Relaxed structures from a DFT study of interstitial H in amorphous In-Ga-Zn oxide (In:Ga:Zn = 1:3:2)

They can include metastable forms and reference structures, such as a clean host or a free molecule. Learned potentials proposed many of the starting structures, and made any amorphous part.

A periodic cell (Ga36HIn12O96Zn24, charge -1), relaxed in r2SCAN:
169
Lattice="12.8947 0 0 0 12.8947 0 0 0 12.8947" pbc="T T T"
O 11.573 0.15 0.146
O 6.611 9.93 0.211
O 9.296 10.594 0.184
O 9.586 2.798 0.337
Ga 10.362 4.526 0.257
O 11.17 8.352 0.338
O 6.956 2.392 0.448
O 6.394 6.88 0.438
O 3.251 7.316 0.646
Zn 3.488 3.217 0.7
O 6.195 12.478 0.672
Ga 0.604 4.894 0.825
O 12.067 3.743 0.904
H 6.843 3.24 0.97
In 5.107 8.416 0.98
O 4.067 10.261 1.121
Zn 2.292 11.142 1.138
O 0.875 9.7 1.194
Ga 7.629 11.289 1.369
Ga 6.037 1.141 1.525
O 2.143 4.313 1.625
O 0.273 6.563 1.559
Ga 10.056 9.536 1.577
O 8.882 12.827 1.59
In 6.938 5.251 1.731
O 10.175 5.685 1.688
Ga 11.423 7.018 1.73
Zn 1.778 7.902 1.695
Ga 10.683 12.531 1.698
O 0.809 1.507 1.937
Zn 8.819 1.918 2.042
O 4.44 1.972 2.048
O 11.246 10.853 2.143
O 8.416 9.725 2.428
O 2.906 12.2 2.748
In 12.07 2.594 2.789
O 4.96 4.682 2.787
Zn 4.639 11.307 2.774
Zn 2.458 1.173 2.862
O 11.053 8.351 2.933
O 7.11 1.425 3.022
O 4.904 7.822 3.041
O 6.514 11.33 3.076
O 11.153 0.63 3.17
In 12.74 9.867 3.207
O 9.946 3.176 3.311
O 7.971 6.205 3.325
Ga 1.857 4.343 3.419
Ga 9.416 5.027 3.462
O 1.464 8.592 3.534
Ga 4.622 3.062 3.595
O 0.054 4.335 3.689
Ga 4.383 6.172 3.652
O 2.765 2.863 4.031
O 2.567 5.95 3.963
Ga 7.664 10.157 4.065
O 0.659 11.613 4.092
Ga 7.351 0.294 4.443
O 10.746 5.905 4.425
Ga 12.362 0.08 4.458
Zn 4.506 8.857 4.6
O 8.544 11.754 4.598
O 12.867 1.788 4.721
O 4.028 10.703 4.655
Ga 2.408 11.616 4.813
Ga 1.731 7.378 4.853
Zn 7.057 5.877 4.979
In 10.745 7.876 5.038
O 5.458 2.514 5.075
O 11.693 9.729 5.171
Zn 9.564 2.777 5.328
O 8.356 4.386 5.293
Ga 12.199 5.002 5.269
O 5.169 5.957 5.319
O 8.986 9.155 5.305
O 2.696 0.432 5.463
O 6.426 9.424 5.48
O 0.248 6.702 5.67
O 6.066 12.645 5.744
O 8.16 1.471 5.76
O 3.25 7.921 5.79
In 10.019 11.012 5.793
In 1.428 2.195 6.089
Zn 6.961 3.221 6.053
O 11.695 12.247 6.059
Zn 5.268 10.941 6.212
In 4.424 1.196 6.348
O 10.795 4.026 6.291
O 1.823 10.647 6.449
Ga 7.705 8.473 6.522
Zn 12.855 10.526 6.494
O 0.436 4.131 6.567
O 7.777 6.687 6.573
Ga 4.194 6.636 6.757
Zn 9.47 5.563 6.857
O 3.144 2.696 7.041
O 10.687 7.217 7.019
In 7.375 0.218 7.446
Zn 1.024 5.796 7.402
O 2.955 5.545 7.532
Ga 11.836 3.195 7.647
O 9.235 11.799 7.566
Zn 11.422 0.275 7.73
O 0.103 1.692 7.7
O 6.593 3.927 7.804
O 4.301 10.879 7.874
O 10.413 1.893 7.987
O 5.401 7.091 8.044
Ga 2.64 10.101 8.004
O 5.496 1.159 8.061
O 8.331 8.915 8.215
O 12.327 9.66 8.187
Ga 11.833 7.844 8.311
Ga 3.102 3.928 8.354
Zn 6.846 5.749 8.377
O 2.966 8.449 8.689
O 6.804 11.401 8.652
O 0.371 6.839 8.817
Ga 8.47 10.68 8.821
O 8.832 5.888 8.886
O 7.778 1.461 9.014
Ga 6.24 2.568 9.022
O 11.715 4.329 9.076
Ga 9.015 7.664 9.439
O 12.114 12.409 9.363
Ga 9.468 1.707 9.523
O 1.752 3.586 9.54
Ga 5.282 10.753 9.453
Zn 0.441 1.11 9.552
O 4.407 3.417 9.604
Ga 4.552 7.752 9.572
Ga 12.792 10.744 9.628
O 1.76 10.769 9.585
O 2.278 0.669 9.839
O 10.783 7.842 9.826
Zn 10.071 4.876 9.97
Zn 1.689 7.672 9.982
O 5.53 9.128 10.239
O 6.137 5.965 10.418
O 9.082 10.485 10.464
Zn 2.921 2.326 10.588
O 9.475 3.173 10.628
O 3.36 6.73 10.585
In 0.133 4.187 10.663
Ga 2.607 12.035 10.738
O 6.591 3.153 10.818
O 9.796 0.587 10.922
Ga 5.253 4.435 10.93
O 4.409 11.635 10.856
O 8.3 7.797 11.127
O 12.665 2.12 11.234
O 12.13 10.504 11.348
Zn 11.645 7.183 11.41
O 0.516 8.016 11.502
O 11.24 5.297 11.648
In 10.414 11.674 11.574
Ga 7.306 6.438 11.789
Zn 8.017 9.562 11.84
Ga 8.102 3.206 11.915
Zn 10.859 1.784 12.05
O 1.323 5.231 12.055
Ga 3.032 6.035 12.242
O 8.412 5.026 12.336
O 2.635 2.017 12.418
O 4.246 4.621 12.427
O 1.776 12.053 12.396
Ga 12.777 9.33 12.592
Zn 5.15 11.175 12.562
In 0.825 1.025 12.819

A periodic cell (Ga36HIn12O96Zn24, charge -1), relaxed in HSE06:
169
Lattice="12.8947 0 0 0 12.8947 0 0 0 12.8947" pbc="T T T"
O 11.558 0.139 0.149
Ga 10.378 4.541 0.209
O 6.606 9.917 0.222
O 9.294 10.592 0.196
O 9.621 2.812 0.309
O 11.178 8.392 0.328
O 7.045 2.321 0.473
O 6.416 6.878 0.458
O 3.262 7.324 0.634
Zn 3.486 3.221 0.705
O 6.183 12.462 0.69
Ga 0.61 4.902 0.814
H 6.851 3.188 0.921
O 12.067 3.769 0.915
In 5.117 8.401 0.993
O 4.058 10.238 1.119
Zn 2.291 11.142 1.139
O 0.859 9.71 1.189
Ga 7.612 11.276 1.385
Ga 6.043 1.123 1.54
O 0.287 6.575 1.534
O 2.133 4.309 1.625
O 10.211 5.734 1.622
Ga 10.061 9.56 1.593
O 8.876 12.821 1.59
In 6.889 5.184 1.719
Ga 11.458 7.067 1.691
Zn 1.784 7.921 1.677
Ga 10.674 12.544 1.707
O 0.798 1.511 1.915
Zn 8.784 1.931 1.996
O 4.464 1.98 2.048
O 11.242 10.872 2.171
O 8.427 9.727 2.441
In 12.082 2.602 2.78
O 4.951 4.675 2.822
Zn 4.616 11.281 2.776
O 2.897 12.205 2.753
Zn 2.435 1.174 2.864
O 11.058 8.36 2.921
O 7.106 1.404 3.039
O 4.899 7.813 3.048
O 6.492 11.279 3.059
O 11.16 0.661 3.16
In 12.737 9.871 3.212
O 9.93 3.22 3.292
Ga 9.519 5.077 3.32
O 7.974 6.075 3.322
Ga 1.863 4.339 3.415
O 1.442 8.582 3.527
Ga 4.63 3.046 3.607
O 0.061 4.327 3.688
Ga 4.389 6.168 3.678
O 2.773 2.859 4.019
O 2.572 5.94 3.959
Ga 7.653 10.171 4.065
O 0.656 11.607 4.098
Ga 12.364 0.082 4.441
O 10.76 5.925 4.397
Ga 7.363 0.33 4.488
Zn 4.52 8.848 4.616
O 8.528 11.765 4.595
O 0.035 1.768 4.684
O 4.008 10.691 4.66
Ga 1.736 7.369 4.839
Ga 2.403 11.623 4.826
Zn 7.095 5.833 5.007
In 10.726 7.886 5.026
O 5.451 2.507 5.097
O 11.671 9.732 5.164
Zn 9.526 2.839 5.31
Ga 12.21 5.007 5.264
O 5.188 5.954 5.328
O 8.98 9.169 5.303
O 2.708 0.427 5.488
O 8.322 4.379 5.529
O 6.426 9.444 5.486
O 0.267 6.69 5.667
O 8.158 1.478 5.792
O 3.259 7.887 5.778
In 10 11.024 5.781
O 6.067 12.652 5.761
O 11.67 12.253 6.026
In 1.436 2.202 6.09
Zn 6.917 3.202 6.155
Zn 5.255 10.953 6.207
O 10.839 4.025 6.255
In 4.421 1.196 6.368
Ga 7.703 8.501 6.527
Zn 12.837 10.525 6.486
O 1.806 10.658 6.455
O 0.459 4.129 6.556
O 7.742 6.731 6.585
Ga 4.202 6.61 6.76
Zn 9.43 5.561 6.862
O 10.685 7.211 6.991
O 3.142 2.685 7.056
Zn 1.042 5.795 7.397
In 7.364 0.213 7.464
O 2.969 5.523 7.547
Ga 11.845 3.206 7.628
O 9.204 11.781 7.551
Zn 11.444 0.3 7.694
O 0.108 1.706 7.679
O 6.515 3.922 7.888
O 4.291 10.893 7.877
O 10.423 1.901 7.978
Ga 2.627 10.129 8.007
O 5.494 1.152 8.073
O 5.373 7.076 8.07
O 8.331 8.927 8.222
O 12.323 9.658 8.182
Ga 11.819 7.845 8.288
Ga 3.117 3.911 8.374
Zn 6.831 5.746 8.416
O 2.94 8.47 8.67
O 6.797 11.408 8.668
O 0.357 6.847 8.796
Ga 8.46 10.684 8.83
O 8.832 5.892 8.886
O 7.779 1.453 9.02
Ga 6.227 2.539 9.075
O 11.729 4.313 9.076
O 12.15 12.416 9.302
Ga 9.002 7.663 9.438
Zn 0.457 1.11 9.529
Ga 9.475 1.696 9.503
O 1.757 3.575 9.547
Ga 5.268 10.774 9.454
O 4.397 3.395 9.649
Ga 4.51 7.788 9.552
O 1.751 10.773 9.593
Ga 12.782 10.753 9.614
O 10.771 7.844 9.802
O 2.282 0.663 9.854
Zn 10.078 4.865 9.959
Zn 1.672 7.677 9.965
O 5.499 9.144 10.221
O 6.165 5.926 10.457
O 9.06 10.51 10.477
Zn 2.923 2.315 10.608
O 9.476 3.157 10.604
O 3.349 6.761 10.585
In 0.144 4.173 10.658
Ga 2.6 12.03 10.746
O 9.842 0.57 10.883
O 6.58 3.109 10.875
O 4.399 11.637 10.866
Ga 5.266 4.417 10.955
O 8.285 7.799 11.12
O 12.684 2.117 11.242
O 12.116 10.531 11.334
Zn 11.664 7.194 11.37
O 0.509 8.051 11.488
O 11.282 5.303 11.623
In 10.39 11.669 11.597
Ga 7.327 6.43 11.814
Ga 8.13 3.21 11.906
Zn 8.017 9.557 11.851
Zn 10.871 1.767 12.033
O 1.327 5.233 12.045
Ga 3.034 6.046 12.23
O 8.489 5.032 12.266
O 2.64 2.005 12.437
O 4.233 4.628 12.426
O 1.768 12.058 12.4
Ga 12.771 9.361 12.577
Zn 5.146 11.162 12.572
In 0.832 1.025 12.812

A periodic cell (Ga36HIn12O96Zn24, charge -1), relaxed in r2SCAN:
169
Lattice="12.8947 0 0 0 12.8947 0 0 0 12.8947" pbc="T T T"
O 11.63 0.161 0.136
O 11.399 8.329 0.128
Ga 10.652 4.455 0.213
O 6.631 10.107 0.155
O 9.213 10.887 0.236
O 9.658 2.896 0.254
O 6.287 6.932 0.475
O 6.213 12.848 0.467
O 3.239 7.403 0.625
Zn 3.422 3.2 0.741
O 8.886 8.224 0.808
O 7.064 2.935 0.87
O 12.221 3.684 0.922
Ga 0.678 4.946 0.864
In 5.067 8.538 0.981
Ga 7.607 11.706 1.047
O 4.114 10.391 1.14
O 0.908 9.725 1.22
Zn 2.29 11.178 1.219
H 8.117 7.864 1.268
In 6.688 5.014 1.409
O 8.928 0.203 1.496
Ga 6.104 1.447 1.49
O 10.326 5.678 1.535
O 0.26 6.586 1.588
Ga 11.403 7.177 1.565
O 2.188 4.353 1.685
Zn 1.758 7.917 1.721
Ga 10.68 12.536 1.664
Ga 9.695 9.632 1.776
O 0.903 1.506 1.94
O 4.436 2.032 2.073
Zn 8.795 2.073 2.066
O 11.171 10.814 2.07
In 12.171 2.526 2.836
O 5.094 4.657 2.79
Zn 4.726 11.343 2.84
O 6.665 11.357 2.806
O 2.935 12.203 2.821
O 10.919 8.345 2.902
Zn 2.452 1.16 3.012
O 7.908 5.474 3.03
O 4.952 7.85 3.022
O 11.243 0.591 3.144
O 7.082 1.509 3.085
Ga 9.676 5.023 3.172
In 12.615 9.795 3.203
O 9.986 3.169 3.299
Ga 1.883 4.346 3.479
Ga 8.192 10.493 3.515
Ga 4.486 6.187 3.632
O 1.397 8.567 3.56
Ga 4.66 3.04 3.654
O 0.077 4.304 3.719
O 2.676 5.94 3.933
O 2.817 2.887 4.09
O 0.634 11.504 4.095
O 10.744 5.912 4.361
O 8.747 12.08 4.389
Ga 12.391 0.009 4.479
Ga 7.381 0.444 4.525
Zn 4.592 8.834 4.649
O 4.083 10.702 4.648
O 0.116 1.687 4.694
Zn 7.212 5.752 4.834
Ga 1.784 7.347 4.842
Ga 2.41 11.545 4.793
In 10.349 7.887 5.014
O 5.438 2.472 5.162
O 8.731 9.546 5.184
O 11.512 9.681 5.178
Ga 12.214 5.035 5.282
O 5.337 5.96 5.27
Zn 9.469 2.884 5.354
O 2.691 0.373 5.475
O 8.233 4.374 5.742
O 0.394 6.582 5.708
O 8.361 7.043 5.742
O 3.305 7.846 5.767
In 9.961 11.146 5.789
O 6.134 12.594 5.768
O 8.134 1.529 5.888
O 5.998 9.16 5.988
O 11.711 12.236 6.101
In 1.42 2.135 6.196
O 10.843 3.998 6.22
Zn 6.842 3.177 6.291
Zn 5.276 10.914 6.29
In 4.412 1.086 6.401
Ga 7.627 8.572 6.398
Zn 12.803 10.378 6.442
O 1.787 10.556 6.414
O 0.453 4.059 6.588
Ga 4.326 6.615 6.711
Zn 9.459 5.577 6.805
O 10.809 7.107 6.929
O 3.155 2.576 7.145
Zn 1.159 5.706 7.385
In 7.365 0.181 7.536
O 3.103 5.472 7.476
Ga 11.815 3.179 7.626
O 9.223 11.83 7.621
O 0.022 1.634 7.731
Zn 11.28 0.262 7.775
O 4.232 11.001 7.928
O 6.374 3.792 8.03
Ga 2.638 10.091 7.98
O 5.453 1.024 8.143
O 10.349 1.935 8.053
O 5.516 6.96 8.062
O 8.42 8.907 8.076
O 12.342 9.542 8.192
Ga 11.893 7.704 8.265
Ga 3.204 3.897 8.374
Zn 6.767 5.535 8.637
O 3.011 8.408 8.591
O 8.716 5.907 8.71
O 6.821 11.332 8.717
O 0.433 6.71 8.819
Ga 8.494 10.623 8.857
O 7.725 1.387 9.145
O 11.687 4.303 9.061
Ga 6.138 2.387 9.223
Ga 8.986 7.656 9.332
O 11.99 12.327 9.385
O 1.764 3.635 9.488
Ga 4.559 7.714 9.5
Ga 5.248 10.744 9.473
Zn 0.299 1.049 9.588
Ga 9.389 1.869 9.594
O 1.74 10.729 9.562
Ga 12.771 10.677 9.601
O 4.356 3.309 9.748
O 10.762 7.55 9.742
O 2.138 0.622 9.873
Zn 10.085 4.981 9.862
Zn 1.75 7.654 9.902
O 5.446 9.101 10.228
O 6.085 5.819 10.503
O 3.402 6.673 10.547
O 9.213 10.39 10.466
Zn 2.795 2.283 10.56
O 9.204 3.419 10.57
In 0.172 4.253 10.608
Ga 2.565 11.99 10.737
O 9.809 0.711 10.949
O 8.144 7.818 10.945
O 4.381 11.667 10.853
O 6.466 2.927 11.072
Ga 5.218 4.302 11.072
O 12.678 2.165 11.235
O 12.171 10.54 11.347
Zn 11.734 7.244 11.381
O 0.629 8.104 11.372
In 10.466 11.742 11.484
O 11.292 5.299 11.588
Ga 7.193 6.555 11.789
Zn 8.22 9.457 12.026
Zn 10.924 1.78 12.097
Ga 8.038 3.291 12.052
O 1.383 5.237 12.074
Ga 3.072 6.088 12.246
O 2.636 2.035 12.408
O 1.799 12.038 12.428
O 4.327 4.684 12.611
O 8.024 5.097 12.578
Ga 0.006 9.37 12.552
Zn 5.142 11.33 12.572
In 0.857 1.017 12.827

A periodic cell (Ga36HIn12O96Zn24, charge -1), relaxed in HSE06:
169
Lattice="12.8947 0 0 0 12.8947 0 0 0 12.8947" pbc="T T T"
O 11.625 0.151 0.145
O 11.4 8.319 0.119
O 9.666 2.903 0.245
Ga 10.665 4.452 0.22
O 6.626 10.095 0.165
O 9.209 10.888 0.247
O 6.282 6.927 0.486
O 6.23 12.846 0.471
O 3.237 7.403 0.613
Zn 3.423 3.198 0.735
O 8.893 8.233 0.827
O 7.084 2.937 0.877
O 12.224 3.689 0.935
Ga 0.678 4.948 0.86
In 5.058 8.526 0.992
O 4.116 10.38 1.141
Ga 7.606 11.698 1.059
O 0.896 9.725 1.208
Zn 2.291 11.171 1.217
H 8.126 7.878 1.283
In 6.718 5.019 1.421
O 8.936 0.193 1.511
Ga 6.124 1.448 1.486
O 10.331 5.679 1.533
O 0.249 6.581 1.578
Ga 11.398 7.182 1.561
O 2.179 4.346 1.679
Zn 1.74 7.917 1.698
Ga 10.686 12.533 1.675
Ga 9.693 9.642 1.794
O 0.894 1.502 1.928
O 4.466 2.044 2.052
Zn 8.802 2.07 2.065
O 11.175 10.814 2.079
In 12.185 2.52 2.835
O 5.117 4.663 2.784
Zn 4.716 11.328 2.845
O 6.665 11.338 2.801
O 2.926 12.202 2.83
O 10.927 8.345 2.903
Zn 2.414 1.151 3.043
O 7.927 5.474 3.031
O 4.945 7.848 3.024
O 11.256 0.596 3.147
O 7.088 1.497 3.087
Ga 9.693 5.025 3.171
In 12.614 9.792 3.205
O 9.995 3.173 3.3
Ga 1.889 4.336 3.47
O 1.377 8.551 3.549
Ga 8.189 10.506 3.528
Ga 4.672 3.04 3.631
Ga 4.489 6.183 3.626
O 0.086 4.279 3.729
O 2.683 5.927 3.917
O 2.837 2.886 4.064
O 0.634 11.49 4.106
O 10.749 5.915 4.365
O 8.735 12.085 4.41
Ga 12.397 0 4.474
Ga 7.384 0.459 4.543
O 0.177 1.657 4.668
Zn 4.602 8.823 4.669
O 4.076 10.692 4.651
Zn 7.225 5.767 4.831
Ga 1.787 7.332 4.819
Ga 2.414 11.548 4.803
In 10.357 7.894 5.008
O 5.439 2.488 5.151
O 8.742 9.552 5.185
O 11.506 9.689 5.174
Ga 12.218 5.026 5.28
O 5.342 5.962 5.261
Zn 9.463 2.905 5.357
O 2.704 0.372 5.487
O 8.23 4.387 5.747
O 0.407 6.56 5.687
O 8.369 7.062 5.735
O 3.303 7.816 5.753
In 9.957 11.149 5.79
O 6.131 12.607 5.771
O 8.13 1.539 5.901
O 6.018 9.177 5.985
O 11.693 12.245 6.085
In 1.409 2.127 6.212
O 10.846 4.006 6.229
Zn 6.843 3.184 6.298
Zn 5.27 10.921 6.288
In 4.416 1.114 6.386
Ga 7.642 8.586 6.399
Zn 12.798 10.385 6.441
O 1.783 10.571 6.423
O 0.447 4.048 6.591
Ga 4.318 6.586 6.703
Zn 9.461 5.598 6.801
O 10.812 7.132 6.918
O 3.142 2.576 7.139
Zn 1.155 5.71 7.375
In 7.354 0.18 7.539
O 3.098 5.453 7.475
Ga 11.813 3.188 7.635
O 9.198 11.816 7.608
O 0.018 1.643 7.729
Zn 11.292 0.273 7.766
O 4.229 11.004 7.932
O 6.401 3.792 8.046
Ga 2.63 10.114 7.987
O 5.461 1.051 8.117
O 10.354 1.939 8.068
O 5.49 6.945 8.06
O 8.408 8.907 8.09
O 12.337 9.559 8.193
Ga 11.882 7.727 8.261
Ga 3.191 3.884 8.38
Zn 6.767 5.543 8.649
O 2.997 8.428 8.581
O 8.724 5.914 8.718
O 6.814 11.343 8.724
O 0.426 6.738 8.786
Ga 8.48 10.625 8.86
O 11.702 4.295 9.08
O 7.722 1.367 9.15
Ga 6.149 2.388 9.224
Ga 8.982 7.658 9.346
O 12.013 12.334 9.358
O 1.767 3.629 9.506
Ga 4.536 7.731 9.477
Ga 5.243 10.749 9.472
Zn 0.313 1.038 9.584
Ga 9.382 1.851 9.597
O 1.733 10.737 9.57
Ga 12.765 10.686 9.603
O 4.361 3.306 9.739
O 10.758 7.573 9.738
O 2.149 0.616 9.879
Zn 10.085 4.959 9.866
Zn 1.738 7.658 9.889
O 5.441 9.101 10.2
O 6.085 5.809 10.511
O 3.393 6.698 10.542
O 9.19 10.405 10.473
Zn 2.81 2.272 10.564
O 9.194 3.401 10.568
In 0.173 4.219 10.628
Ga 2.566 11.987 10.745
O 9.828 0.691 10.937
O 4.377 11.654 10.861
O 8.139 7.808 10.956
O 6.464 2.924 11.076
Ga 5.218 4.295 11.066
O 12.683 2.151 11.247
O 12.154 10.555 11.345
Zn 11.737 7.237 11.371
O 0.616 8.127 11.356
In 10.441 11.728 11.509
O 11.297 5.287 11.592
Ga 7.176 6.555 11.795
Zn 8.214 9.453 12.037
Zn 10.92 1.76 12.101
Ga 8.037 3.297 12.054
O 1.369 5.245 12.068
Ga 3.065 6.092 12.229
O 2.623 2.036 12.409
O 1.8 12.047 12.432
Ga 12.882 9.376 12.543
O 4.298 4.68 12.579
O 8.007 5.098 12.579
Zn 5.153 11.328 12.578
In 0.86 1.013 12.827

A periodic cell (Ga36In12O96Zn24), relaxed in r2SCAN:
168
Lattice="12.8947 0 0 0 12.8947 0 0 0 12.8947" pbc="T T T"
O 6.612 10.19 0.037
O 11.6 0.122 0.145
Ga 10.649 4.441 0.216
O 9.328 10.949 0.202
O 9.658 2.876 0.281
O 11.361 8.38 0.261
O 6.169 6.851 0.397
O 3.288 7.427 0.624
Zn 3.442 3.187 0.715
O 6.138 12.755 0.669
Ga 0.726 4.901 0.844
O 7.058 2.917 0.864
O 12.23 3.684 0.919
In 5.197 8.57 0.979
O 4.097 10.359 1.095
Ga 7.614 11.587 1.069
O 8.566 8.546 1.171
O 0.885 9.741 1.244
Zn 2.288 11.18 1.2
In 6.712 5.035 1.406
Ga 10.053 9.457 1.372
Ga 6.097 1.454 1.51
O 10.339 5.673 1.543
O 8.845 0.13 1.584
O 0.36 6.564 1.554
Ga 10.609 12.474 1.646
O 2.219 4.323 1.696
Ga 11.521 7.073 1.664
Zn 1.836 7.943 1.727
O 0.888 1.48 1.948
O 4.427 2.036 2.094
Zn 8.793 2.045 2.068
O 11.042 10.778 2.244
O 6.639 10.914 2.711
Zn 4.703 11.332 2.743
In 12.16 2.516 2.83
O 5.103 4.662 2.779
O 2.948 12.22 2.796
Zn 2.505 1.199 2.931
O 11.094 8.279 2.948
O 4.971 7.864 3.019
O 11.21 0.555 3.122
O 7.075 1.53 3.102
O 7.907 5.349 3.061
Ga 9.684 4.991 3.173
In 12.653 9.79 3.239
O 10.002 3.138 3.312
Ga 1.901 4.348 3.486
Ga 4.506 6.195 3.609
O 1.482 8.59 3.567
Ga 4.67 3.064 3.664
O 0.094 4.304 3.712
O 2.702 5.939 3.956
O 2.83 2.886 4.104
O 0.648 11.527 4.078
Ga 7.473 10.412 4.22
Ga 12.39 0.022 4.443
O 10.762 5.872 4.359
O 8.443 11.972 4.526
Ga 7.328 0.586 4.607
Zn 4.502 8.875 4.571
O 4.081 10.735 4.624
O 0.068 1.708 4.703
Zn 7.222 5.703 4.838
Ga 2.406 11.587 4.78
Ga 1.815 7.352 4.85
In 10.453 7.854 4.986
O 8.87 9.441 5.065
O 5.483 2.48 5.157
O 11.567 9.683 5.199
Ga 12.243 5.013 5.286
O 5.35 5.966 5.256
Zn 9.501 2.903 5.38
O 2.688 0.384 5.501
O 6.35 9.518 5.544
O 0.409 6.596 5.703
O 8.35 7.003 5.749
In 9.987 11.149 5.671
O 8.258 4.37 5.796
O 3.357 7.873 5.779
O 6.067 12.64 5.772
O 8.154 1.559 5.949
O 11.694 12.252 6.067
In 1.413 2.134 6.181
O 10.866 4.012 6.245
Zn 6.85 3.206 6.339
Zn 5.164 10.98 6.282
In 4.402 1.146 6.411
Ga 7.721 8.545 6.39
O 1.81 10.567 6.412
Zn 12.824 10.404 6.459
O 0.472 4.067 6.599
Ga 4.334 6.575 6.7
Zn 9.481 5.586 6.832
O 10.807 7.13 6.936
O 3.146 2.627 7.119
Zn 1.158 5.72 7.399
O 3.108 5.494 7.517
O 9.194 11.774 7.537
In 7.354 0.164 7.557
Ga 11.828 3.179 7.643
O 0.025 1.625 7.726
Zn 11.283 0.26 7.755
O 4.266 10.874 7.934
O 6.306 3.839 8.039
O 5.548 7.054 7.996
Ga 2.617 10.054 7.99
O 10.363 1.932 8.056
O 8.364 8.898 8.084
O 5.441 1.027 8.155
O 12.369 9.544 8.191
Ga 11.895 7.717 8.274
Ga 3.188 3.9 8.394
Zn 6.778 5.58 8.611
O 2.97 8.379 8.62
O 8.724 5.943 8.734
O 0.417 6.702 8.84
O 6.829 11.338 8.751
Ga 8.508 10.627 8.851
O 7.73 1.445 9.097
O 11.679 4.3 9.08
Ga 6.122 2.404 9.22
Ga 8.987 7.691 9.381
O 11.957 12.32 9.396
O 1.74 3.612 9.485
Ga 4.546 7.7 9.492
Ga 5.273 10.708 9.505
Zn 0.284 1.059 9.591
Ga 9.392 1.888 9.589
O 1.734 10.73 9.557
Ga 12.769 10.678 9.6
O 4.335 3.299 9.761
O 10.77 7.598 9.757
O 2.122 0.626 9.864
Zn 10.074 4.987 9.876
Zn 1.733 7.607 9.952
O 5.453 9.062 10.24
O 9.246 10.324 10.435
O 6.085 5.832 10.464
O 3.404 6.649 10.546
Zn 2.778 2.28 10.581
O 9.22 3.419 10.595
In 0.168 4.255 10.62
Ga 2.554 11.997 10.724
O 4.369 11.677 10.823
O 9.772 0.716 10.943
O 8.211 7.789 11.028
O 6.467 2.938 11.06
Ga 5.218 4.316 11.052
O 12.659 2.153 11.246
O 12.167 10.504 11.343
Zn 11.697 7.252 11.407
O 0.596 8.046 11.444
In 10.463 11.742 11.398
O 11.284 5.321 11.608
Ga 7.18 6.537 11.787
Zn 10.906 1.753 12.107
Ga 8.031 3.282 12.059
O 1.422 5.212 12.063
Zn 8.239 9.359 12.194
Ga 3.113 6.097 12.27
O 2.626 1.994 12.426
O 1.771 12.015 12.41
Zn 5.103 11.372 12.548
O 4.327 4.658 12.596
O 8.035 5.088 12.579
Ga 0.036 9.379 12.557
In 0.829 0.995 12.833
